Relaxed crystal structures

LiTiN2 (I-42d), relaxed in r2SCAN:
{"group": "I-42d", "cell": {"a": 4.678, "c": 9.243}, "sites": [["Li", "4a", 0, 0, 0], ["Ti", "4b", 0, 0, 0.5], ["N", "8d", 0.2946, 0.25, 0.125]]}
